Relaxed crystal structures

AgAl3As2Se2 (Fmm2), relaxed in r2SCAN:
{"group": "Fmm2", "cell": {"a": 8.249, "b": 8.111, "c": 11.307}, "sites": [["Ag", "4a", 0, 0, 0], ["Al", "4a", 0, 0, 0.4954], ["Al", "8b", 0.25, 0.25, 0.2318], ["As", "8d", 0.2611, 0, 0.1166], ["Se", "8c", 0, 0.2651, 0.858]]}
